Relaxed surfaces of Pd16S7 (I-43m)

Miller indices refer to the conventional cell with roughly a = 8.9 Å. A slab's termination, or an adsorbate's site, needn't be the most stable one. Unless it was free, the lattice is the bulk crystal's, which may come from another functional.

A (111) slab with N added as an adsorbate (1 N, 48 Pd and 21 S atoms), relaxed in RPBE with the first 45 atoms held:
70
Lattice="12.9116 0 0 6.4558 11.1817 0 0 0 22.9351" pbc="T T F"
S 12.912 3.587 6.289
S 9.562 9.388 6.289
S 16.261 9.388 6.289
Pd 4.961 2.864 6.507
Pd 7.95 2.864 6.507
Pd 6.456 5.453 6.507
Pd 10.836 4.313 6.863
Pd 14.987 4.313 6.863
Pd 9.153 7.228 6.863
Pd 16.67 7.228 6.863
Pd 11.229 10.823 6.863
Pd 14.595 10.823 6.863
Pd 2.647 1.529 7.023
Pd 10.264 1.529 7.023
Pd 6.456 8.125 7.023
S 6.456 1.175 7.246
S 4.245 5.003 7.246
S 8.666 5.003 7.246
Pd 12.912 1.875 7.826
Pd 8.08 10.244 7.826
Pd 17.743 10.244 7.826
Pd 11.435 6.602 8.526
Pd 14.388 6.602 8.526
Pd 12.912 9.159 8.526
Pd 6.456 3.727 8.567
S 3.228 1.864 9.128
S 9.684 1.864 9.128
S 6.456 7.454 9.128
S 0 0 9.274
Pd 6.456 0.634 9.546
Pd 3.777 5.274 9.546
Pd 9.135 5.274 9.546
Pd 11.311 3.437 9.569
Pd 14.512 3.437 9.569
Pd 8.632 8.077 9.569
Pd 17.191 8.077 9.569
Pd 10.233 10.849 9.569
Pd 15.59 10.849 9.569
S 12.912 5.107 9.958
S 10.879 8.628 9.958
S 14.945 8.628 9.958
Pd 4.855 2.803 10.465
Pd 8.056 2.803 10.465
Pd 6.456 5.575 10.465
Pd 12.912 7.454 10.936
Pd 7.887 10.428 10.938
Pd 12.621 1.439 11.321
S 6.238 0.08 11.779
S 6.457 3.721 11.848
S 3.222 5.338 11.803
S 9.497 5.706 11.778
Pd 12.856 4.322 12.068
Pd 15.529 8.939 12.103
Pd 10.121 8.97 12.085
Pd 4.046 0.614 12.197
Pd 2.555 3.147 12.203
Pd 10.163 3.56 12.199
Pd 4.747 7.029 12.216
Pd 8.449 0.542 12.253
Pd 7.869 7.24 12.334
Pd 18.086 10.002 12.296
S 1.802 0.931 12.637
N 11.255 1.972 12.736
Pd 14.51 6.421 12.946
Pd 11.25 6.548 12.945
Pd 12.821 9.321 12.937
S 10.507 0.615 13.188
Pd 7.834 9.89 13.537
S 6.183 8.253 13.578
S 12.92 7.442 14.288

A (111) slab with N added as an adsorbate (1 N, 48 Pd and 21 S atoms), relaxed in RPBE with the first 45 atoms held:
70
Lattice="12.9116 0 0 6.4558 11.1817 0 0 0 22.9351" pbc="T T F"
S 12.912 3.587 6.289
S 9.562 9.388 6.289
S 16.261 9.388 6.289
Pd 4.961 2.864 6.507
Pd 7.95 2.864 6.507
Pd 6.456 5.453 6.507
Pd 10.836 4.313 6.863
Pd 14.987 4.313 6.863
Pd 9.153 7.228 6.863
Pd 16.67 7.228 6.863
Pd 11.229 10.823 6.863
Pd 14.595 10.823 6.863
Pd 2.647 1.529 7.023
Pd 10.264 1.529 7.023
Pd 6.456 8.125 7.023
S 6.456 1.175 7.246
S 4.245 5.003 7.246
S 8.666 5.003 7.246
Pd 12.912 1.875 7.826
Pd 8.08 10.244 7.826
Pd 17.743 10.244 7.826
Pd 11.435 6.602 8.526
Pd 14.388 6.602 8.526
Pd 12.912 9.159 8.526
Pd 6.456 3.727 8.567
S 3.228 1.864 9.128
S 9.684 1.864 9.128
S 6.456 7.454 9.128
S 0 0 9.274
Pd 6.456 0.634 9.546
Pd 3.777 5.274 9.546
Pd 9.135 5.274 9.546
Pd 11.311 3.437 9.569
Pd 14.512 3.437 9.569
Pd 8.632 8.077 9.569
Pd 17.191 8.077 9.569
Pd 10.233 10.849 9.569
Pd 15.59 10.849 9.569
S 12.912 5.107 9.958
S 10.879 8.628 9.958
S 14.945 8.628 9.958
Pd 4.855 2.803 10.465
Pd 8.056 2.803 10.465
Pd 6.456 5.575 10.465
Pd 12.912 7.454 10.936
Pd 13.168 1.573 11.094
Pd 18.133 10.173 11.094
Pd 8.12 10.221 11.609
S 6.382 0.092 11.814
S 6.455 3.728 11.849
S 3.353 5.518 11.811
S 9.567 5.609 11.814
Pd 12.902 4.309 12.065
Pd 10.45 8.876 12.145
Pd 15.631 9.036 12.065
Pd 4.143 0.6 12.189
Pd 8.627 0.693 12.233
Pd 2.635 3.342 12.212
Pd 10.169 3.364 12.233
Pd 4.879 7.229 12.212
Pd 8.008 7.293 12.189
S 1.961 1.187 12.702
S 6.408 8.89 12.702
Pd 11.336 6.414 12.986
Pd 14.581 6.491 12.955
Pd 13.024 9.339 12.986
Pd 12.9 0.007 13.584
S 10.13 1.606 13.646
N 11.34 0.907 14.296
S 12.953 7.43 14.296

A (111) slab with N added as an adsorbate (1 N, 48 Pd and 21 S atoms), relaxed in RPBE with the first 40 atoms held:
70
Lattice="12.9116 0 0 6.4558 11.1817 0 0 0 22.9351" pbc="T T F"
S 12.912 7.454 6.022
Pd 0 0 6.977
Pd 11.319 6.535 7.435
Pd 14.504 6.535 7.435
Pd 12.912 9.293 7.435
S 2.008 1.16 7.848
S 10.903 1.16 7.848
S 6.456 8.863 7.848
Pd 4.224 0.606 8.274
Pd 8.687 0.606 8.274
Pd 2.637 3.355 8.274
Pd 10.274 3.355 8.274
Pd 12.912 4.402 8.334
Pd 4.869 7.22 8.274
Pd 8.043 7.22 8.274
Pd 10.268 8.981 8.334
Pd 15.555 8.981 8.334
S 6.456 3.727 8.526
S 6.456 0 8.671
S 3.228 5.591 8.671
S 9.684 5.591 8.671
Pd 12.912 1.705 9.274
Pd 7.932 10.329 9.274
Pd 17.891 10.329 9.274
Pd 12.912 7.454 9.499
Pd 4.855 2.803 9.97
Pd 8.056 2.803 9.97
Pd 6.456 5.575 9.97
S 12.912 5.107 10.477
S 10.879 8.628 10.477
S 14.945 8.628 10.477
Pd 6.456 0.634 10.889
Pd 11.311 3.437 10.867
Pd 14.512 3.437 10.867
Pd 3.777 5.274 10.889
Pd 9.135 5.274 10.889
Pd 8.632 8.077 10.867
Pd 17.191 8.077 10.867
Pd 10.233 10.849 10.867
Pd 15.59 10.849 10.867
S 6.456 11.166 11.095
S 6.456 7.466 11.218
S 3.237 1.874 11.278
S 9.674 1.874 11.278
Pd 11.398 6.562 11.81
Pd 14.425 6.562 11.81
Pd 6.456 3.623 11.859
Pd 12.912 9.017 11.907
Pd 8.051 10.272 12.531
Pd 17.772 10.272 12.531
Pd 12.912 1.8 12.586
S 6.456 1.684 13.21
S 4.122 5.34 13.243
S 8.79 5.34 13.243
Pd 6.456 8.132 13.334
Pd 2.796 1.384 13.421
Pd 10.116 1.384 13.421
Pd 10.856 4.302 13.557
Pd 14.967 4.302 13.557
Pd 9.223 7.59 13.584
Pd 16.6 7.59 13.584
Pd 11.501 10.866 13.604
Pd 14.322 10.866 13.604
Pd 6.456 5.491 13.738
N 12.912 9.522 13.76
Pd 4.764 3.134 13.921
Pd 8.148 3.134 13.921
S 12.912 3.526 14.101
S 9.488 9.834 14.291
S 16.335 9.834 14.291

A (111) slab with N added as an adsorbate (1 N, 48 Pd and 21 S atoms), relaxed in RPBE with the first 45 atoms held:
70
Lattice="12.9116 0 0 6.4558 11.1817 0 0 0 22.9351" pbc="T T F"
S 12.912 3.587 6.289
S 9.562 9.388 6.289
S 16.261 9.388 6.289
Pd 4.961 2.864 6.507
Pd 7.95 2.864 6.507
Pd 6.456 5.453 6.507
Pd 10.836 4.313 6.863
Pd 14.987 4.313 6.863
Pd 9.153 7.228 6.863
Pd 16.67 7.228 6.863
Pd 11.229 10.823 6.863
Pd 14.595 10.823 6.863
Pd 2.647 1.529 7.023
Pd 10.264 1.529 7.023
Pd 6.456 8.125 7.023
S 6.456 1.175 7.246
S 4.245 5.003 7.246
S 8.666 5.003 7.246
Pd 12.912 1.875 7.826
Pd 8.08 10.244 7.826
Pd 17.743 10.244 7.826
Pd 11.435 6.602 8.526
Pd 14.388 6.602 8.526
Pd 12.912 9.159 8.526
Pd 6.456 3.727 8.567
S 3.228 1.864 9.128
S 9.684 1.864 9.128
S 6.456 7.454 9.128
S 0 0 9.274
Pd 6.456 0.634 9.546
Pd 3.777 5.274 9.546
Pd 9.135 5.274 9.546
Pd 11.311 3.437 9.569
Pd 14.512 3.437 9.569
Pd 8.632 8.077 9.569
Pd 17.191 8.077 9.569
Pd 10.233 10.849 9.569
Pd 15.59 10.849 9.569
S 12.912 5.107 9.958
S 10.879 8.628 9.958
S 14.945 8.628 9.958
Pd 4.855 2.803 10.465
Pd 8.056 2.803 10.465
Pd 6.456 5.575 10.465
Pd 12.912 7.454 10.936
Pd 7.788 10.413 11.12
Pd 12.893 1.877 11.54
Pd 17.733 10.259 11.54
S 6.459 3.725 11.846
S 3.387 5.499 11.847
S 6.468 0.166 11.869
S 9.546 5.497 11.869
Pd 10.023 9.122 12.005
Pd 12.801 4.576 12.139
Pd 15.349 8.989 12.139
Pd 8.736 0.634 12.185
Pd 4.209 0.662 12.197
Pd 2.58 3.33 12.194
Pd 10.275 3.3 12.185
Pd 7.987 7.205 12.197
Pd 4.862 7.282 12.194
S 2.002 1.141 12.659
S 10.913 1.154 12.713
S 6.469 8.877 12.659
Pd 11.171 6.775 12.949
Pd 12.63 9.301 12.949
Pd 14.558 6.504 13.006
Pd 6.476 11.17 13.598
S 12.932 7.443 14.257
N 12.914 7.453 15.765

A (111) slab with N added as an adsorbate (1 N, 48 Pd and 21 S atoms), relaxed in RPBE with the first 45 atoms held:
70
Lattice="12.9116 0 0 6.4558 11.1817 0 0 0 22.9351" pbc="T T F"
S 12.912 3.587 6.289
S 9.562 9.388 6.289
S 16.261 9.388 6.289
Pd 4.961 2.864 6.507
Pd 7.95 2.864 6.507
Pd 6.456 5.453 6.507
Pd 10.836 4.313 6.863
Pd 14.987 4.313 6.863
Pd 9.153 7.228 6.863
Pd 16.67 7.228 6.863
Pd 11.229 10.823 6.863
Pd 14.595 10.823 6.863
Pd 2.647 1.529 7.023
Pd 10.264 1.529 7.023
Pd 6.456 8.125 7.023
S 6.456 1.175 7.246
S 4.245 5.003 7.246
S 8.666 5.003 7.246
Pd 12.912 1.875 7.826
Pd 8.08 10.244 7.826
Pd 17.743 10.244 7.826
Pd 11.435 6.602 8.526
Pd 14.388 6.602 8.526
Pd 12.912 9.159 8.526
Pd 6.456 3.727 8.567
S 3.228 1.864 9.128
S 9.684 1.864 9.128
S 6.456 7.454 9.128
S 0 0 9.274
Pd 6.456 0.634 9.546
Pd 3.777 5.274 9.546
Pd 9.135 5.274 9.546
Pd 11.311 3.437 9.569
Pd 14.512 3.437 9.569
Pd 8.632 8.077 9.569
Pd 17.191 8.077 9.569
Pd 10.233 10.849 9.569
Pd 15.59 10.849 9.569
S 12.912 5.107 9.958
S 10.879 8.628 9.958
S 14.945 8.628 9.958
Pd 4.855 2.803 10.465
Pd 8.056 2.803 10.465
Pd 6.456 5.575 10.465
Pd 12.912 7.454 10.936
Pd 7.859 10.391 10.935
Pd 12.998 1.674 11.264
S 6.38 0 11.764
S 3.199 5.343 11.794
S 9.611 5.656 11.765
S 6.457 3.722 11.854
Pd 12.816 4.366 12.089
Pd 10.135 8.982 12.084
Pd 15.556 9.008 12.094
Pd 4.207 0.591 12.188
Pd 8.493 0.695 12.245
Pd 2.564 3.152 12.236
Pd 10.043 3.461 12.238
Pd 4.752 6.991 12.25
Pd 18.155 9.828 12.3
Pd 7.978 7.171 12.365
S 1.989 0.874 12.667
N 10.217 1.523 12.793
S 11.63 0.833 12.935
Pd 11.294 6.547 12.982
Pd 14.521 6.454 12.961
Pd 12.871 9.277 12.963
Pd 7.866 9.817 13.529
S 6.264 8.128 13.622
S 12.937 7.433 14.357

A (111) slab (64 Pd and 28 S atoms), relaxed in r2SCAN with the first 48 atoms held:
92
Lattice="12.7087 0 0 6.3544 11.0061 0 0 0 25.4203" pbc="T T F"
Pd 4.846 2.798 6.411
Pd 7.863 2.798 6.411
S 12.709 3.647 6.397
Pd 6.354 5.411 6.411
S 9.513 9.183 6.397
S 15.905 9.183 6.397
Pd 10.606 4.258 6.899
Pd 14.811 4.258 6.899
Pd 8.991 7.056 6.899
Pd 16.427 7.056 6.899
Pd 11.093 10.698 6.899
Pd 14.324 10.698 6.899
Pd 2.606 1.505 7.085
Pd 10.102 1.505 7.085
Pd 6.354 7.996 7.085
S 6.354 1.257 7.258
S 4.266 4.874 7.258
S 8.443 4.874 7.258
Pd 12.709 1.854 7.828
Pd 7.96 10.079 7.828
Pd 17.457 10.079 7.828
Pd 6.354 3.669 8.49
Pd 11.226 6.481 8.591
Pd 14.192 6.481 8.591
Pd 12.709 9.05 8.591
S 0 0 9.248
S 3.16 1.824 9.176
S 9.549 1.824 9.176
S 6.354 7.358 9.176
Pd 6.354 0.636 9.495
Pd 11.131 3.394 9.513
Pd 14.286 3.394 9.513
Pd 3.728 5.185 9.495
Pd 8.981 5.185 9.495
Pd 8.505 7.943 9.513
Pd 16.912 7.943 9.513
Pd 10.083 10.675 9.513
Pd 15.335 10.675 9.513
S 12.709 5.045 9.896
S 10.723 8.484 9.896
S 14.694 8.484 9.896
Pd 4.777 2.758 10.413
Pd 7.932 2.758 10.413
Pd 6.354 5.49 10.413
Pd 12.709 7.337 10.889
Pd 12.709 1.7 11.078
Pd 7.827 10.156 11.078
Pd 17.591 10.156 11.078
S 6.354 0.039 11.672
S 3.211 5.484 11.672
S 9.498 5.484 11.672
S 6.354 3.669 11.888
Pd 4.181 0.62 12.098
Pd 8.527 0.62 12.098
Pd 2.628 3.311 12.098
Pd 10.081 3.311 12.098
Pd 12.709 4.346 12.118
Pd 4.801 7.075 12.098
Pd 7.908 7.075 12.098
Pd 10.118 8.833 12.118
Pd 15.299 8.833 12.118
S 1.957 1.13 12.467
S 10.751 1.13 12.467
S 6.354 8.746 12.467
Pd 11.113 6.416 12.98
Pd 14.305 6.416 12.98
Pd 12.709 9.18 12.98
Pd 0 0 13.535
Pd 4.835 2.792 13.747
Pd 7.874 2.792 13.747
Pd 6.354 5.423 13.747
S 12.709 7.337 14.338
S 12.709 3.803 14.371
S 9.647 9.105 14.371
S 15.77 9.105 14.371
Pd 2.546 1.47 14.597
Pd 10.163 1.47 14.597
Pd 6.354 8.067 14.597
Pd 10.473 4.276 14.656
Pd 14.944 4.276 14.656
Pd 8.94 6.932 14.656
Pd 16.477 6.932 14.656
Pd 11.176 10.804 14.656
Pd 14.242 10.804 14.656
S 6.354 1.416 15.144
S 4.404 4.795 15.144
S 8.305 4.795 15.144
Pd 12.709 1.873 15.494
Pd 7.977 10.069 15.494
Pd 17.441 10.069 15.494
Pd 6.354 3.669 15.954
S 0 0 16.814

A (111) slab (64 Pd and 28 S atoms), relaxed in r2SCAN with the first 44 atoms held:
92
Lattice="12.7087 0 0 6.3544 11.0061 0 0 0 25.4203" pbc="T T F"
S 0 0 6.103
Pd 6.354 3.669 6.988
Pd 12.709 1.852 7.45
Pd 7.958 10.08 7.45
Pd 17.46 10.08 7.45
S 6.354 1.413 7.788
S 4.401 4.797 7.788
S 8.308 4.797 7.788
Pd 2.585 1.493 8.307
Pd 10.123 1.493 8.307
Pd 10.483 4.277 8.261
Pd 14.935 4.277 8.261
Pd 8.946 6.94 8.261
Pd 16.472 6.94 8.261
Pd 6.354 8.021 8.307
Pd 11.172 10.795 8.261
Pd 14.246 10.795 8.261
S 12.709 7.337 8.528
S 12.709 3.777 8.572
S 9.626 9.117 8.572
S 15.792 9.117 8.572
Pd 4.882 2.819 9.248
Pd 7.827 2.819 9.248
Pd 6.354 5.369 9.248
Pd 0 0 9.437
Pd 11.131 6.427 9.913
Pd 14.286 6.427 9.913
Pd 12.709 9.159 9.913
S 1.985 1.146 10.43
S 10.723 1.146 10.43
S 6.354 8.714 10.43
Pd 4.204 0.605 10.813
Pd 8.505 0.605 10.813
Pd 2.626 3.338 10.813
Pd 10.083 3.338 10.813
Pd 12.709 4.305 10.831
Pd 4.777 7.063 10.813
Pd 7.932 7.063 10.813
Pd 10.083 8.854 10.831
Pd 15.335 8.854 10.831
S 6.354 3.669 11.078
S 6.354 0 11.241
S 3.177 5.503 11.241
S 9.532 5.503 11.241
Pd 12.709 1.688 11.844
Pd 7.816 10.162 11.844
Pd 17.602 10.162 11.844
Pd 12.709 7.337 12.033
Pd 4.738 2.736 12.455
Pd 7.97 2.736 12.455
Pd 6.354 5.535 12.455
S 12.709 5.079 13.047
S 10.753 8.467 13.047
S 14.665 8.467 13.047
Pd 6.354 0.647 13.409
Pd 11.157 3.414 13.424
Pd 14.26 3.414 13.424
Pd 3.737 5.18 13.409
Pd 8.971 5.18 13.409
Pd 8.535 7.956 13.424
Pd 16.882 7.956 13.424
Pd 10.087 10.643 13.424
Pd 15.331 10.643 13.424
S 3.125 1.804 13.714
S 9.583 1.804 13.714
S 6.354 7.397 13.714
S 0 0 13.765
Pd 6.354 3.669 14.338
Pd 11.217 6.476 14.352
Pd 14.2 6.476 14.352
Pd 12.709 9.06 14.352
Pd 12.709 1.876 15.146
Pd 7.979 10.068 15.146
Pd 17.439 10.068 15.146
S 6.354 1.237 15.646
S 4.248 4.885 15.646
S 8.461 4.885 15.646
Pd 2.612 1.508 15.821
Pd 10.096 1.508 15.821
Pd 6.354 7.99 15.821
Pd 10.613 4.261 16.039
Pd 14.805 4.261 16.039
Pd 8.997 7.061 16.039
Pd 16.421 7.061 16.039
Pd 11.092 10.691 16.039
Pd 14.325 10.691 16.039
Pd 4.857 2.804 16.431
Pd 7.852 2.804 16.431
Pd 6.354 5.398 16.431
S 12.709 3.667 16.579
S 9.53 9.173 16.579
S 15.888 9.173 16.579

A (111) slab with H added as an adsorbate (1 H, 64 Pd and 28 S atoms), relaxed in r2SCAN with the first 44 atoms held:
93
Lattice="12.7087 0 0 6.3544 11.0061 0 0 0 25.4203" pbc="T T F"
S 0 0 6.103
Pd 6.354 3.669 6.988
Pd 12.709 1.852 7.45
Pd 7.958 10.08 7.45
Pd 17.46 10.08 7.45
S 6.354 1.413 7.788
S 4.401 4.797 7.788
S 8.308 4.797 7.788
Pd 2.585 1.493 8.307
Pd 10.123 1.493 8.307
Pd 10.483 4.277 8.261
Pd 14.935 4.277 8.261
Pd 8.946 6.94 8.261
Pd 16.472 6.94 8.261
Pd 6.354 8.021 8.307
Pd 11.172 10.795 8.261
Pd 14.246 10.795 8.261
S 12.709 7.337 8.528
S 12.709 3.777 8.572
S 9.626 9.117 8.572
S 15.792 9.117 8.572
Pd 4.882 2.819 9.248
Pd 7.827 2.819 9.248
Pd 6.354 5.369 9.248
Pd 0 0 9.437
Pd 11.131 6.427 9.913
Pd 14.286 6.427 9.913
Pd 12.709 9.159 9.913
S 1.985 1.146 10.43
S 10.723 1.146 10.43
S 6.354 8.714 10.43
Pd 4.204 0.605 10.813
Pd 8.505 0.605 10.813
Pd 2.626 3.338 10.813
Pd 10.083 3.338 10.813
Pd 12.709 4.305 10.831
Pd 4.777 7.063 10.813
Pd 7.932 7.063 10.813
Pd 10.083 8.854 10.831
Pd 15.335 8.854 10.831
S 6.354 3.669 11.078
S 6.354 0 11.241
S 3.177 5.503 11.241
S 9.532 5.503 11.241
Pd 12.711 1.733 11.813
Pd 7.837 10.169 11.821
Pd 17.583 10.169 11.821
Pd 12.709 7.373 12.057
Pd 4.759 2.793 12.515
Pd 7.949 2.791 12.514
Pd 6.355 5.447 12.566
S 10.719 8.514 13.046
S 14.698 8.518 13.046
S 12.71 5.106 13.054
Pd 6.355 0.512 13.378
Pd 11.162 3.441 13.432
Pd 14.259 3.442 13.435
Pd 3.669 5.277 13.437
Pd 9.041 5.271 13.435
Pd 8.511 7.983 13.447
Pd 16.907 7.986 13.443
Pd 10.087 10.717 13.415
Pd 15.333 10.719 13.416
S 12.712 0.053 13.58
S 3.147 1.879 13.787
S 9.562 1.881 13.788
S 6.354 7.328 13.86
Pd 11.238 6.557 14.408
Pd 14.183 6.568 14.406
Pd 12.701 9.027 14.413
Pd 6.354 2.826 14.655
Pd 7.932 10.255 15.047
Pd 17.491 10.252 15.043
Pd 12.707 1.81 15.109
Pd 6.357 5.401 15.436
S 8.69 5.346 15.732
S 4.023 5.359 15.733
Pd 2.779 1.605 15.94
Pd 9.922 1.586 15.941
Pd 6.36 8.162 15.908
Pd 11.312 10.978 15.943
Pd 14.093 10.971 15.94
Pd 10.712 4.272 16.019
Pd 14.708 4.287 16.019
H 12.698 9.821 16.013
Pd 9.149 7.551 16.067
Pd 16.272 7.569 16.062
S 12.713 3.494 16.65
S 9.494 9.745 16.618
S 15.928 9.766 16.621
S 6.35 1.762 16.733
Pd 4.72 3.366 16.717
Pd 7.99 3.358 16.717

A (111) slab with H added as an adsorbate (1 H, 64 Pd and 28 S atoms), relaxed in r2SCAN with the first 44 atoms held:
93
Lattice="12.7087 0 0 6.3544 11.0061 0 0 0 25.4203" pbc="T T F"
S 0 0 6.103
Pd 6.354 3.669 6.988
Pd 12.709 1.852 7.45
Pd 7.958 10.08 7.45
Pd 17.46 10.08 7.45
S 6.354 1.413 7.788
S 4.401 4.797 7.788
S 8.308 4.797 7.788
Pd 2.585 1.493 8.307
Pd 10.123 1.493 8.307
Pd 10.483 4.277 8.261
Pd 14.935 4.277 8.261
Pd 8.946 6.94 8.261
Pd 16.472 6.94 8.261
Pd 6.354 8.021 8.307
Pd 11.172 10.795 8.261
Pd 14.246 10.795 8.261
S 12.709 7.337 8.528
S 12.709 3.777 8.572
S 9.626 9.117 8.572
S 15.792 9.117 8.572
Pd 4.882 2.819 9.248
Pd 7.827 2.819 9.248
Pd 6.354 5.369 9.248
Pd 0 0 9.437
Pd 11.131 6.427 9.913
Pd 14.286 6.427 9.913
Pd 12.709 9.159 9.913
S 1.985 1.146 10.43
S 10.723 1.146 10.43
S 6.354 8.714 10.43
Pd 4.204 0.605 10.813
Pd 8.505 0.605 10.813
Pd 2.626 3.338 10.813
Pd 10.083 3.338 10.813
Pd 12.709 4.305 10.831
Pd 4.777 7.063 10.813
Pd 7.932 7.063 10.813
Pd 10.083 8.854 10.831
Pd 15.335 8.854 10.831
S 6.354 3.669 11.078
S 6.354 0 11.241
S 3.177 5.503 11.241
S 9.532 5.503 11.241
Pd 12.709 1.692 11.85
Pd 7.82 10.16 11.85
Pd 17.598 10.16 11.85
Pd 12.709 7.337 12.061
Pd 4.74 2.737 12.457
Pd 7.969 2.737 12.457
Pd 6.354 5.533 12.457
S 12.709 5.05 13.033
S 10.728 8.481 13.033
S 14.69 8.481 13.033
Pd 6.354 0.628 13.422
Pd 11.146 3.41 13.428
Pd 14.271 3.41 13.428
Pd 3.721 5.189 13.422
Pd 8.988 5.189 13.422
Pd 8.527 7.948 13.428
Pd 16.891 7.948 13.428
Pd 10.089 10.654 13.428
Pd 15.328 10.654 13.428
S 0 0 13.732
S 3.14 1.813 13.742
S 9.568 1.813 13.742
S 6.354 7.38 13.742
Pd 6.354 3.669 14.329
Pd 11.238 6.488 14.447
Pd 14.18 6.488 14.447
Pd 12.709 9.036 14.447
Pd 12.709 1.864 15.132
H 12.71 7.338 15.088
Pd 7.969 10.074 15.132
Pd 17.449 10.074 15.132
S 6.354 1.213 15.667
S 4.228 4.896 15.667
S 8.481 4.896 15.667
Pd 2.607 1.505 15.844
Pd 10.102 1.505 15.844
Pd 6.354 7.996 15.844
Pd 10.625 4.24 16.06
Pd 14.793 4.24 16.06
Pd 8.984 7.081 16.06
Pd 16.433 7.081 16.06
Pd 11.068 10.691 16.06
Pd 14.349 10.691 16.06
Pd 4.864 2.808 16.428
Pd 7.845 2.808 16.428
Pd 6.354 5.39 16.428
S 12.709 3.616 16.609
S 9.486 9.198 16.609
S 15.932 9.198 16.609

A (111) slab with H added as an adsorbate (1 H, 64 Pd and 28 S atoms), relaxed in r2SCAN with the first 44 atoms held:
93
Lattice="12.7087 0 0 6.3544 11.0061 0 0 0 25.4203" pbc="T T F"
S 0 0 6.103
Pd 6.354 3.669 6.988
Pd 12.709 1.852 7.45
Pd 7.958 10.08 7.45
Pd 17.46 10.08 7.45
S 6.354 1.413 7.788
S 4.401 4.797 7.788
S 8.308 4.797 7.788
Pd 2.585 1.493 8.307
Pd 10.123 1.493 8.307
Pd 10.483 4.277 8.261
Pd 14.935 4.277 8.261
Pd 8.946 6.94 8.261
Pd 16.472 6.94 8.261
Pd 6.354 8.021 8.307
Pd 11.172 10.795 8.261
Pd 14.246 10.795 8.261
S 12.709 7.337 8.528
S 12.709 3.777 8.572
S 9.626 9.117 8.572
S 15.792 9.117 8.572
Pd 4.882 2.819 9.248
Pd 7.827 2.819 9.248
Pd 6.354 5.369 9.248
Pd 0 0 9.437
Pd 11.131 6.427 9.913
Pd 14.286 6.427 9.913
Pd 12.709 9.159 9.913
S 1.985 1.146 10.43
S 10.723 1.146 10.43
S 6.354 8.714 10.43
Pd 4.204 0.605 10.813
Pd 8.505 0.605 10.813
Pd 2.626 3.338 10.813
Pd 10.083 3.338 10.813
Pd 12.709 4.305 10.831
Pd 4.777 7.063 10.813
Pd 7.932 7.063 10.813
Pd 10.083 8.854 10.831
Pd 15.335 8.854 10.831
S 6.354 3.669 11.078
S 6.354 0 11.241
S 3.177 5.503 11.241
S 9.532 5.503 11.241
Pd 12.705 1.692 11.842
Pd 17.596 10.163 11.842
Pd 7.814 10.163 11.87
Pd 12.706 7.339 12.024
Pd 7.992 2.723 12.413
Pd 4.735 2.788 12.483
Pd 6.307 5.512 12.483
S 12.688 5.091 13.046
S 14.644 8.478 13.046
S 10.72 8.486 13.063
Pd 6.322 0.684 13.398
Pd 11.136 3.424 13.423
Pd 14.227 3.424 13.435
Pd 3.656 5.227 13.44
Pd 8.923 5.189 13.398
Pd 8.502 7.956 13.427
Pd 16.857 7.979 13.435
Pd 10.069 10.671 13.427
Pd 15.312 10.656 13.423
S 3.112 1.839 13.724
S 9.579 1.807 13.723
S 6.318 7.391 13.724
S 6.384 10.989 13.75
Pd 11.192 6.473 14.309
Pd 12.698 9.083 14.309
Pd 6.484 3.594 14.364
Pd 14.149 6.505 14.412
Pd 12.651 1.844 15.138
Pd 7.967 10.075 15.147
Pd 17.437 10.134 15.138
S 6.271 1.42 15.603
S 8.26 4.866 15.603
S 3.957 5.053 15.725
Pd 2.571 1.519 15.823
Pd 6.325 8.02 15.824
Pd 10.014 1.556 15.855
Pd 10.437 4.305 16.015
Pd 8.921 6.97 16.037
Pd 11.133 10.802 16.037
Pd 14.199 10.821 16.016
Pd 14.583 4.234 16.071
Pd 16.334 7.265 16.071
Pd 4.733 2.963 16.359
Pd 6.155 5.426 16.359
S 12.492 3.608 16.596
S 9.576 9.146 16.594
S 15.831 9.389 16.596
Pd 7.765 2.854 16.657
H 9.163 9.384 17.857
